Relaxed structures: In0.3125Ga0.6875N/In0.3125Al0.375Ga0.3125N on Mg0.3125Zn0.6875O(0001)

Each layer is strained to the substrate's lattice, and an alloy is one quasirandom cell.

Bulk In0.3125Ga0.6875N, strained in its (0001) plane (11 Ga, 5 In and 16 N atoms), relaxed in r2SCAN+rVV10:
32
Lattice="6.46 0 0 -3.23 5.5945 0 0 0 10.8401" pbc="T T T"
N 3.242 3.625 0.505
N -0.018 3.755 0.48
N 1.713 0.965 0.553
N 4.74 0.983 0.568
In 0.009 1.877 1.343
Ga 3.213 1.879 1.281
In 1.624 4.642 1.351
In -1.629 4.654 1.406
N 3.128 1.938 3.279
N 0.092 1.929 3.497
N 1.619 4.551 3.477
N -1.623 4.656 3.552
In 4.799 0.949 4.128
Ga 1.645 0.951 4.101
Ga 3.215 3.706 4.141
Ga 0.01 3.744 4.163
N 1.734 0.886 6.05
N 3.232 3.715 6.127
N 0.011 3.836 6.101
N 4.756 0.879 6.234
In 0.037 1.863 6.838
Ga 3.224 1.86 6.824
Ga -1.605 4.671 6.762
Ga 1.618 4.652 6.821
N -1.623 4.669 8.741
N 3.218 1.861 8.771
N 1.619 4.656 8.787
N 0.001 1.85 8.955
Ga -0.011 3.747 9.427
Ga 3.236 3.716 9.412
Ga 1.639 0.919 9.466
Ga 4.813 0.927 9.461

A superlattice of the two layers (8 Al, 23 Ga, 17 In and 48 N atoms), relaxed in r2SCAN:
96
Lattice="6.46 0 0 -3.23 5.5945 0 0 0 32.2021" pbc="T T T"
N 3.202 3.568 0.481
N -0.017 3.702 0.488
N 4.718 0.963 0.6
N 1.682 0.935 0.803
In -0.043 1.864 1.443
Ga 3.209 1.866 1.367
In -1.655 4.563 1.426
In 1.612 4.612 1.359
N 3.148 1.937 3.344
N 1.623 4.532 3.491
N 0.086 1.919 3.575
N -1.62 4.633 3.578
Ga 1.653 0.932 4.11
In 4.801 0.918 4.17
Ga 0.013 3.739 4.197
Ga 3.22 3.701 4.178
N 1.744 0.878 6.06
N 0.02 3.838 6.128
N 3.236 3.717 6.153
N 4.762 0.873 6.267
In 0.049 1.859 6.836
Ga 3.228 1.858 6.829
Ga 1.624 4.649 6.845
Ga -1.598 4.671 6.773
N -1.617 4.673 8.744
N 3.22 1.866 8.77
N 1.626 4.657 8.801
N 0.009 1.854 8.951
Ga 4.819 0.935 9.444
Ga -0.008 3.749 9.418
Ga 3.247 3.718 9.404
Ga 1.644 0.923 9.459
N 3.258 3.632 11.333
N -0.019 3.76 11.31
N 1.721 0.972 11.382
N 4.744 0.997 11.381
Ga 3.223 1.886 12.094
In 1.634 4.657 12.136
In 0.011 1.88 12.152
In -1.622 4.666 12.233
N 3.15 1.945 14.083
N 0.092 1.931 14.298
N 1.637 4.579 14.25
N -1.612 4.675 14.385
Ga 1.66 0.985 14.9
Ga 3.208 3.712 14.921
Ga 0.046 3.753 14.924
In 4.807 0.953 14.956
N 1.763 1.021 16.841
N 0.132 3.823 16.83
N 3.144 3.685 16.884
N 4.768 0.887 17.076
In 0.042 1.911 17.628
In -1.599 4.669 17.6
Ga 3.25 1.908 17.655
Ga 1.629 4.65 17.659
N 3.324 2.002 19.616
N -0.08 2.006 19.729
N -1.6 4.534 19.729
N 1.616 4.622 19.657
In 1.625 0.957 20.332
Ga 4.859 0.95 20.254
Al 0 3.757 20.347
Al 3.241 3.772 20.3
N 4.941 0.859 22.185
N 3.229 3.899 22.201
N -0.002 3.79 22.259
N 1.516 0.871 22.416
Al 1.612 4.695 22.839
Ga -0.029 1.879 22.943
In 3.267 1.898 22.921
Al -1.617 4.677 22.9
N 1.521 4.774 24.716
N -1.543 4.737 24.784
N -0.03 1.823 24.923
N 3.236 1.736 25.008
Ga 0.011 3.762 25.438
Al 1.621 0.916 25.472
Al 4.816 0.896 25.517
In 3.19 3.768 25.546
N 1.692 0.955 27.347
N 4.751 0.827 27.412
N 0.109 3.782 27.364
N 3.115 3.67 27.641
In -0.021 1.849 28.142
Ga 3.225 1.815 28.124
In -1.591 4.648 28.211
Ga 1.58 4.652 28.226
N 3.301 1.907 30.083
N 1.581 4.599 30.222
N -0.114 1.924 30.266
N -1.635 4.495 30.318
Ga 4.796 0.919 30.843
Al 3.211 3.663 30.794
In 1.623 0.923 30.913
Al -0.027 3.699 30.855

A superlattice of the two layers (10 Al, 24 Ga, 14 In and 48 N atoms), relaxed in r2SCAN:
96
Lattice="6.46 0 0 -3.23 5.5945 0 0 0 32.2021" pbc="T T T"
N 1.625 4.516 0.564
N 0.076 1.899 0.696
N -1.636 4.612 0.653
N 3.141 1.904 0.847
Ga 0.005 3.728 1.331
Ga 1.605 0.886 1.36
In 4.853 0.858 1.418
Ga 3.21 3.725 1.409
N 1.685 0.854 3.32
N -0.001 3.835 3.307
N 3.21 3.731 3.401
N 4.749 0.859 3.521
Ga 3.197 1.846 4.049
Ga -1.617 4.655 4.035
In 0.017 1.874 4.108
Ga 1.594 4.639 4.103
N 3.201 1.852 6.026
N -1.63 4.653 6.025
N 1.599 4.642 6.075
N -0.012 1.843 6.232
Ga 1.628 0.912 6.739
Ga 4.797 0.922 6.731
Ga -0.025 3.732 6.723
Ga 3.223 3.701 6.686
N 3.235 3.621 8.632
N -0.029 3.745 8.623
N 1.704 0.965 8.678
N 4.731 0.984 8.692
Ga 3.205 1.877 9.409
In 0.001 1.868 9.485
In 1.618 4.644 9.473
In -1.639 4.656 9.536
N 3.127 1.941 11.427
N 1.621 4.561 11.606
N 0.091 1.93 11.653
N -1.626 4.67 11.693
In 4.795 0.949 12.283
Ga 1.648 0.958 12.263
Ga 3.212 3.715 12.275
Ga 0.012 3.758 12.286
N 1.744 0.902 14.242
N 0.022 3.867 14.22
N 3.231 3.736 14.27
N 4.756 0.887 14.399
Ga -1.595 4.662 14.912
In 0.029 1.907 14.959
Ga 3.246 1.898 14.992
Ga 1.615 4.659 14.989
N -1.599 4.533 16.893
N 3.323 1.996 16.951
N 1.616 4.627 16.984
N -0.078 2.001 17.065
In 1.625 0.927 17.629
Ga 4.86 0.953 17.591
Al -0.01 3.765 17.637
Al 3.254 3.778 17.587
N 4.944 0.87 19.529
N 3.249 3.915 19.512
N -0.005 3.807 19.575
N 1.527 0.875 19.73
Al -1.609 4.69 20.247
Al 1.623 4.703 20.169
Ga -0.017 1.886 20.269
In 3.267 1.914 20.259
N -1.533 4.752 22.146
N 1.541 4.781 22.068
N -0.011 1.833 22.277
N 3.249 1.747 22.364
Ga 0.027 3.772 22.797
Al 1.638 0.93 22.853
Al 4.831 0.908 22.881
In 3.204 3.775 22.925
N 1.715 0.973 24.75
N 0.129 3.797 24.735
N 4.769 0.847 24.804
N 3.139 3.683 25.036
In -0.002 1.875 25.547
Ga 3.247 1.834 25.55
In -1.562 4.656 25.613
Ga 1.595 4.662 25.617
N 3.331 1.936 27.555
N 1.595 4.608 27.632
N -0.091 1.967 27.684
N -1.594 4.503 27.729
Al 3.236 3.725 28.241
In 1.623 0.928 28.32
Ga 4.853 0.915 28.275
Al -0.003 3.724 28.337
N 4.936 0.82 30.243
N 3.228 3.854 30.155
N -0.003 3.758 30.263
N 1.525 0.817 30.419
Ga -0.002 1.859 30.941
Al -1.638 4.621 30.917
Al 1.631 4.623 30.861
In 3.245 1.887 30.951
